Relaxed surfaces of CoN (F-43m)

Miller indices refer to the conventional cell with roughly a = 4.2 Å. A slab's termination, or an adsorbate's site, needn't be the most stable one. Unless it was free, the lattice is the bulk crystal's, which may come from another functional.

A (111) slab (10 Co and 10 N atoms), relaxed in r2SCAN+rVV10 with the first 8 atoms held:
20
Lattice="2.9698 0 0 0 5.2377 0 0 0 24.4166" pbc="T T F"
N 0 0.139 10.068
N 1.485 2.758 10.068
Co 0 0.186 11.903
Co 1.485 2.805 11.903
N 1.485 1.074 12.514
N 0 3.693 12.514
Co 1.485 1.121 14.349
Co 0 3.74 14.349
Co 1.485 0.968 7.094
Co 0 3.587 7.094
N 0 1.852 7.559
N 1.485 4.471 7.559
Co 0 1.875 9.435
Co 1.485 4.494 9.435
N 0 2.015 14.991
N 1.485 4.634 14.991
Co 0 2.042 16.823
Co 1.485 4.661 16.823
N 0 0.316 17.316
N 1.485 2.935 17.316

A (110) slab (8 Co and 8 N atoms), relaxed in r2SCAN+rVV10 with the first 8 atoms held:
16
Lattice="2.9698 0 0 0 4.3143 0 0 0 24.4143" pbc="T T F"
Co 0 0 9.98
N 1.485 1.079 9.98
Co 1.485 2.157 11.465
N 0 3.236 11.465
Co 0 0 12.95
N 1.485 1.079 12.95
Co 1.485 2.157 14.435
N 0 3.236 14.435
N 1.485 0.91 6.994
Co 0 0.055 7.238
Co 1.485 2.052 8.398
N 0 3.135 8.534
N 1.485 0.979 15.881
Co 0 4.21 16.016
Co 1.485 2.214 17.177
N 0 3.069 17.42

A (331) slab (22 Co and 22 N atoms, net moment 0.1 μB), relaxed in r2SCAN+rVV10 with the first 16 atoms held:
44
Lattice="2.9698 0 0 0 13.2794 0 0 0 24.8747" pbc="T T F"
Co 0 3.541 10.869
Co 1.485 10.181 10.869
N 1.485 4.592 11.111
N 0 11.232 11.111
Co 1.485 1.106 11.834
Co 0 7.746 11.834
N 0 2.158 12.076
N 1.485 8.797 12.076
Co 1.485 5.311 12.799
Co 0 11.951 12.799
N 0 6.363 13.04
N 1.485 13.002 13.04
Co 0 2.877 13.764
Co 1.485 9.516 13.764
N 1.485 3.928 14.005
N 0 10.568 14.005
N 1.485 0.851 7.197
Co 0 13.224 7.266
Co 1.485 10.83 8.055
Co 0 4.211 8.196
N 1.485 5.114 8.207
N 0 11.774 8.309
Co 1.485 1.695 8.802
Co 0 8.445 9.03
N 0 2.727 9.18
N 1.485 9.425 9.153
Co 1.485 5.955 9.814
Co 0 12.649 9.943
N 1.485 0.42 10.139
N 0 7.009 10.104
Co 1.485 0.401 14.751
Co 0 6.94 14.811
N 0 1.478 14.923
N 1.485 8.032 14.89
Co 1.485 4.602 15.713
Co 0 11.141 15.768
N 0 5.559 15.935
N 1.485 12.226 15.909
Co 1.485 8.919 16.442
Co 0 2.173 16.618
N 1.485 3.174 16.774
N 0 9.707 16.865
Co 1.485 13.254 17.383
N 0 0.779 17.758

A (211) slab (24 Co and 24 N atoms), relaxed in r2SCAN+rVV10 with the first 20 atoms held:
48
Lattice="5.9396 0 0 0 7.3412 0 0 0 24.492" pbc="T T F"
N 1.485 0.767 10.501
N 4.455 0.767 10.501
Co 1.485 2.602 10.501
Co 4.455 2.602 10.501
N 0 3.236 11.373
N 2.97 3.236 11.373
Co 0 5.071 11.373
Co 2.97 5.071 11.373
Co 1.485 0.199 12.246
Co 4.455 0.199 12.246
N 1.485 5.705 12.246
N 4.455 5.705 12.246
N 0 0.833 13.119
N 2.97 0.833 13.119
Co 0 2.668 13.119
Co 2.97 2.668 13.119
N 1.485 3.302 13.991
N 4.455 3.302 13.991
Co 1.485 5.137 13.991
Co 4.455 5.137 13.991
N 1.485 5.919 7.116
Co 1.485 0.185 7.477
N 3.043 0.854 7.847
N 5.866 0.854 7.847
Co 0.091 2.53 8.222
Co 2.879 2.53 8.222
N 4.455 3.2 8.719
Co 1.485 5.302 8.703
N 1.485 3.476 8.819
Co 4.455 4.983 8.917
Co 2.973 0.222 9.532
Co 5.936 0.222 9.532
N 3.008 5.745 9.636
N 5.901 5.745 9.636
Co 0.011 0.265 14.856
Co 2.959 0.265 14.856
N 0.01 5.761 14.871
N 2.96 5.761 14.871
N 1.485 0.91 15.631
N 4.455 1.038 15.645
Co 1.485 2.67 15.717
Co 4.455 2.836 15.751
N 0.034 3.33 16.522
N 2.936 3.33 16.522
Co 3.195 5.037 16.501
Co 5.715 5.037 16.501
Co 4.455 7.237 17.017
N 4.455 5.612 17.608
